Relaxed structures from a DFT study of C2H6 adsorbed on Ni-terminated δ-Ni2Si(100) (axes b < a < c)

They can include metastable forms and reference structures, such as a clean host or a free molecule. Learned potentials proposed many of the starting structures, and made any amorphous part.

A slab (C2H6Ni48Si24), relaxed in rev-vdW-DF2 with the first 32 atoms held:
80
Lattice="10.2355 0 0 -0.551 10.2207 0 0 0 25" pbc="T T F"
Ni 0.311 1.679 6
Ni 7.85 4.234 6
Ni 5.154 6.789 6
Ni 2.457 9.344 6
Ni 4.737 0.949 6.646
Ni 2.041 3.504 6.646
Ni 9.58 6.059 6.646
Ni 6.883 8.614 6.646
Si 9.008 0.055 6.872
Si 6.311 2.61 6.872
Si 3.615 5.165 6.872
Si 0.918 7.72 6.872
Si 2.542 1.332 7.232
Si -0.155 3.887 7.232
Si 7.384 6.443 7.232
Si 4.687 8.998 7.232
Ni 8.507 2.226 7.459
Ni 5.81 4.782 7.459
Ni 3.114 7.337 7.459
Ni 0.417 9.892 7.459
Ni 6.777 0.401 8.104
Ni 4.081 2.956 8.104
Ni 1.384 5.511 8.104
Ni 8.923 8.067 8.104
Ni 0.762 2.154 8.508
Ni 8.3 4.709 8.508
Ni 5.604 7.264 8.508
Ni 2.907 9.819 8.508
Ni 9.268 0.329 9.154
Ni 6.571 2.884 9.154
Ni 3.874 5.439 9.154
Ni 1.178 7.994 9.154
Si 4.995 1.227 9.334
Si 2.299 3.779 9.346
Si 9.84 6.332 9.346
Si 7.146 8.886 9.331
Si 8.728 2.46 9.791
Si 6.036 5.02 9.787
Si 3.337 7.574 9.791
Si 0.644 10.13 9.787
Ni 2.774 1.58 9.925
Ni 0.077 4.132 9.927
Ni 7.619 6.687 9.925
Ni 4.922 9.245 9.904
Ni 4.495 3.4 10.536
Ni 1.801 5.952 10.539
Ni 9.345 8.504 10.535
Ni 7.184 0.831 10.581
Ni 0.351 1.718 11.042
Ni 7.887 4.276 11.043
Ni 5.189 6.826 11.046
Ni 2.493 9.384 11.046
Ni 4.717 0.923 11.563
Ni 2.017 3.481 11.576
Ni 9.557 6.035 11.577
Ni 6.857 8.588 11.557
Ni 8.485 2.204 12.211
Ni 5.78 4.75 12.216
Ni 3.083 7.306 12.219
Si 4.671 8.978 12.214
Ni 0.388 9.86 12.217
Si 8.385 10.203 12.231
Si 2.526 1.312 12.254
Si 6.244 2.535 12.255
Si -0.17 3.871 12.258
Si 3.543 5.092 12.287
Si 7.363 6.424 12.255
Si 0.847 7.644 12.289
Ni 4.043 2.912 12.892
Ni 1.344 5.47 12.906
Ni 8.878 8.029 12.89
Ni 6.74 0.359 12.959
H 7.307 0.2 14.689
H 5.503 0.43 15.037
H 5.55 8.192 15.2
C 6.47 0.105 15.448
C 5.87 8.899 15.98
H 6.761 0.841 16.212
H 6.857 8.572 16.34
H 5.161 8.821 16.817

A slab (C2H6Ni48Si24), relaxed in rev-vdW-DF2 with the first 32 atoms held:
80
Lattice="10.2355 0 0 -0.551 10.2207 0 0 0 25" pbc="T T F"
Ni 0.311 1.679 6
Ni 7.85 4.234 6
Ni 5.154 6.789 6
Ni 2.457 9.344 6
Ni 4.737 0.949 6.646
Ni 2.041 3.504 6.646
Ni 9.58 6.059 6.646
Ni 6.883 8.614 6.646
Si 9.008 0.055 6.872
Si 6.311 2.61 6.872
Si 3.615 5.165 6.872
Si 0.918 7.72 6.872
Si 2.542 1.332 7.232
Si -0.155 3.887 7.232
Si 7.384 6.443 7.232
Si 4.687 8.998 7.232
Ni 8.507 2.226 7.459
Ni 5.81 4.782 7.459
Ni 3.114 7.337 7.459
Ni 0.417 9.892 7.459
Ni 6.777 0.401 8.104
Ni 4.081 2.956 8.104
Ni 1.384 5.511 8.104
Ni 8.923 8.067 8.104
Ni 0.762 2.154 8.508
Ni 8.3 4.709 8.508
Ni 5.604 7.264 8.508
Ni 2.907 9.819 8.508
Ni 9.268 0.329 9.154
Ni 6.571 2.884 9.154
Ni 3.874 5.439 9.154
Ni 1.178 7.994 9.154
Si 4.995 1.224 9.346
Si 2.302 3.777 9.346
Si 9.843 6.331 9.334
Si 7.14 8.892 9.331
Si 8.733 2.466 9.787
Si 6.035 5.018 9.791
Si 3.339 7.575 9.787
Si 0.639 10.125 9.79
Ni 2.773 1.577 9.927
Ni 0.08 4.133 9.925
Ni 7.619 6.69 9.904
Ni 4.919 9.245 9.925
Ni 7.191 0.847 10.535
Ni 4.498 3.396 10.539
Ni 1.805 5.949 10.536
Ni 9.331 8.496 10.58
Ni 0.348 1.721 11.042
Ni 7.888 4.273 11.046
Ni 5.189 6.827 11.046
Ni 2.497 9.383 11.043
Ni 4.714 0.925 11.577
Ni 2.019 3.48 11.576
Ni 9.555 6.038 11.563
Ni 6.859 8.587 11.558
Ni 8.477 2.196 12.217
Ni 5.782 4.75 12.219
Si 7.365 6.426 12.215
Ni 3.084 7.305 12.216
Ni 0.396 9.869 12.21
Si 8.389 10.2 12.23
Si 2.527 1.316 12.258
Si 6.24 2.535 12.289
Si -0.175 3.871 12.254
Si 3.545 5.09 12.287
Si 0.847 7.649 12.255
Si 4.67 8.976 12.255
Ni 6.742 0.354 12.89
Ni 4.041 2.914 12.906
Ni 1.342 5.472 12.892
Ni 8.884 8.028 12.959
H 8.742 8.598 14.685
H 8.963 6.796 15.051
H 6.507 7.406 15.205
C 8.641 7.769 15.452
C 7.213 7.734 15.982
H 9.377 8.065 16.214
H 6.891 8.727 16.328
H 7.13 7.038 16.83

A slab (C2H6Ni48Si24), relaxed in rev-vdW-DF2 with the first 32 atoms held:
80
Lattice="10.2355 0 0 -0.551 10.2207 0 0 0 25" pbc="T T F"
Ni 0.311 1.679 6
Ni 7.85 4.234 6
Ni 5.154 6.789 6
Ni 2.457 9.344 6
Ni 4.737 0.949 6.646
Ni 2.041 3.504 6.646
Ni 9.58 6.059 6.646
Ni 6.883 8.614 6.646
Si 9.008 0.055 6.872
Si 6.311 2.61 6.872
Si 3.615 5.165 6.872
Si 0.918 7.72 6.872
Si 2.542 1.332 7.232
Si -0.155 3.887 7.232
Si 7.384 6.443 7.232
Si 4.687 8.998 7.232
Ni 8.507 2.226 7.459
Ni 5.81 4.782 7.459
Ni 3.114 7.337 7.459
Ni 0.417 9.892 7.459
Ni 6.777 0.401 8.104
Ni 4.081 2.956 8.104
Ni 1.384 5.511 8.104
Ni 8.923 8.067 8.104
Ni 0.762 2.154 8.508
Ni 8.3 4.709 8.508
Ni 5.604 7.264 8.508
Ni 2.907 9.819 8.508
Ni 9.268 0.329 9.154
Ni 6.571 2.884 9.154
Ni 3.874 5.439 9.154
Ni 1.178 7.994 9.154
Si 4.995 1.227 9.335
Si 2.299 3.779 9.346
Si 9.84 6.332 9.346
Si 7.146 8.886 9.331
Si 8.728 2.46 9.79
Si 6.036 5.019 9.787
Si 3.337 7.574 9.791
Si 0.644 10.13 9.787
Ni 2.775 1.58 9.925
Ni 0.077 4.132 9.927
Ni 7.619 6.687 9.925
Ni 4.922 9.245 9.904
Ni 4.495 3.4 10.536
Ni 1.801 5.952 10.539
Ni 9.345 8.504 10.535
Ni 7.184 0.831 10.58
Ni 0.351 1.718 11.042
Ni 7.887 4.276 11.043
Ni 5.189 6.826 11.046
Ni 2.493 9.384 11.046
Ni 4.717 0.923 11.563
Ni 2.017 3.481 11.576
Ni 9.557 6.035 11.577
Ni 6.857 8.588 11.558
Ni 8.485 2.204 12.211
Ni 5.78 4.749 12.216
Ni 3.083 7.306 12.219
Si 4.671 8.978 12.215
Ni 0.388 9.86 12.217
Si 8.385 10.203 12.231
Si 2.526 1.311 12.254
Si 6.243 2.534 12.257
Si -0.17 3.871 12.258
Si 3.543 5.091 12.287
Si 7.363 6.424 12.255
Si 0.847 7.644 12.289
Ni 4.043 2.912 12.893
Ni 1.344 5.469 12.906
Ni 8.878 8.028 12.89
Ni 6.74 0.36 12.958
H 7.306 0.26 14.689
H 5.496 0.33 15.068
H 5.749 8.149 15.185
C 6.493 0.081 15.46
C 6.024 8.868 15.97
H 6.735 0.828 16.231
H 7.042 8.622 16.305
H 5.343 8.719 16.82

A slab (C2H6Ni48Si24), relaxed in rev-vdW-DF2 with the first 32 atoms held:
80
Lattice="10.2355 0 0 -0.551 10.2207 0 0 0 25" pbc="T T F"
Ni 0.311 1.679 6
Ni 7.85 4.234 6
Ni 5.154 6.789 6
Ni 2.457 9.344 6
Ni 4.737 0.949 6.646
Ni 2.041 3.504 6.646
Ni 9.58 6.059 6.646
Ni 6.883 8.614 6.646
Si 9.008 0.055 6.872
Si 6.311 2.61 6.872
Si 3.615 5.165 6.872
Si 0.918 7.72 6.872
Si 2.542 1.332 7.232
Si -0.155 3.887 7.232
Si 7.384 6.443 7.232
Si 4.687 8.998 7.232
Ni 8.507 2.226 7.459
Ni 5.81 4.782 7.459
Ni 3.114 7.337 7.459
Ni 0.417 9.892 7.459
Ni 6.777 0.401 8.104
Ni 4.081 2.956 8.104
Ni 1.384 5.511 8.104
Ni 8.923 8.067 8.104
Ni 0.762 2.154 8.508
Ni 8.3 4.709 8.508
Ni 5.604 7.264 8.508
Ni 2.907 9.819 8.508
Ni 9.268 0.329 9.154
Ni 6.571 2.884 9.154
Ni 3.874 5.439 9.154
Ni 1.178 7.994 9.154
Si 5.001 1.221 9.335
Si 2.298 3.781 9.331
Si 9.838 6.334 9.346
Si 7.144 8.887 9.347
Si 8.732 2.465 9.788
Si 6.032 5.015 9.79
Si 3.339 7.576 9.787
Si 0.641 10.128 9.791
Ni 2.776 1.58 9.905
Ni 0.077 4.135 9.925
Ni 7.616 6.687 9.927
Ni 4.922 9.243 9.926
Ni 7.198 0.839 10.536
Ni 1.798 5.957 10.535
Ni 9.34 8.507 10.539
Ni 4.489 3.386 10.579
Ni 0.346 1.717 11.046
Ni 7.89 4.273 11.043
Ni 5.19 6.831 11.042
Ni 2.495 9.383 11.046
Ni 4.712 0.927 11.564
Ni 2.016 3.477 11.557
Ni 9.556 6.036 11.576
Ni 6.861 8.59 11.577
Si 2.522 1.315 12.216
Ni 8.476 2.195 12.216
Ni 5.789 4.758 12.21
Si 3.546 5.09 12.23
Ni 3.084 7.306 12.217
Ni 0.388 9.86 12.219
Si 6.239 2.538 12.258
Si -0.172 3.866 12.254
Si 7.369 6.426 12.258
Si 0.846 7.645 12.289
Si 4.667 8.981 12.254
Si 8.387 10.2 12.287
Ni 6.735 0.361 12.893
Ni 1.348 5.465 12.89
Ni 8.883 8.025 12.906
Ni 4.041 2.918 12.957
H 3.948 3.485 14.687
H 4.002 1.681 15.095
H 1.602 2.499 15.166
C 3.752 2.685 15.467
C 2.313 2.783 15.956
H 4.489 2.936 16.245
H 2.067 3.808 16.271
H 2.147 2.117 16.815

A slab (C2H6Ni48Si24), relaxed in rev-vdW-DF2 with the first 32 atoms held:
80
Lattice="10.2355 0 0 -0.551 10.2207 0 0 0 25" pbc="T T F"
Ni 0.311 1.679 6
Ni 7.85 4.234 6
Ni 5.154 6.789 6
Ni 2.457 9.344 6
Ni 4.737 0.949 6.646
Ni 2.041 3.504 6.646
Ni 9.58 6.059 6.646
Ni 6.883 8.614 6.646
Si 9.008 0.055 6.872
Si 6.311 2.61 6.872
Si 3.615 5.165 6.872
Si 0.918 7.72 6.872
Si 2.542 1.332 7.232
Si -0.155 3.887 7.232
Si 7.384 6.443 7.232
Si 4.687 8.998 7.232
Ni 8.507 2.226 7.459
Ni 5.81 4.782 7.459
Ni 3.114 7.337 7.459
Ni 0.417 9.892 7.459
Ni 6.777 0.401 8.104
Ni 4.081 2.956 8.104
Ni 1.384 5.511 8.104
Ni 8.923 8.067 8.104
Ni 0.762 2.154 8.508
Ni 8.3 4.709 8.508
Ni 5.604 7.264 8.508
Ni 2.907 9.819 8.508
Ni 9.268 0.329 9.154
Ni 6.571 2.884 9.154
Ni 3.874 5.439 9.154
Ni 1.178 7.994 9.154
Si 4.999 1.223 9.345
Si 2.301 3.78 9.344
Si 9.839 6.334 9.345
Si 7.142 8.888 9.344
Si 8.732 2.464 9.79
Si 6.035 5.018 9.79
Si 3.337 7.574 9.79
Si 0.642 10.129 9.791
Ni 2.776 1.579 9.919
Ni 0.078 4.133 9.923
Ni 7.617 6.688 9.926
Ni 4.919 9.243 9.927
Ni 7.195 0.841 10.539
Ni 4.497 3.395 10.539
Ni 1.799 5.952 10.539
Ni 9.342 8.51 10.542
Ni 0.349 1.715 11.047
Ni 7.886 4.268 11.047
Ni 5.185 6.823 11.046
Ni 2.49 9.385 11.047
Ni 4.716 0.923 11.575
Ni 2.016 3.48 11.574
Ni 9.552 6.031 11.574
Ni 6.851 8.582 11.572
Si 2.527 1.315 12.241
Ni 8.478 2.192 12.219
Si -0.175 3.868 12.249
Ni 5.778 4.745 12.213
Ni 3.079 7.306 12.213
Ni 0.387 9.862 12.231
Si 8.38 10.195 12.247
Si 6.241 2.531 12.289
Si 3.542 5.09 12.286
Si 7.36 6.417 12.257
Si 0.842 7.641 12.271
Si 4.665 8.975 12.257
Ni 6.737 0.351 12.901
Ni 4.038 2.912 12.903
Ni 1.339 5.467 12.902
Ni 8.874 8.02 12.898
H 1.066 0.077 14.739
H 9.586 1.922 15.025
H 0.987 2.576 15.23
C 0.806 0.463 15.744
C 0.25 1.88 15.662
H -0.477 9.984 16.176
H 1.72 0.417 16.354
H -0.03 2.262 16.654
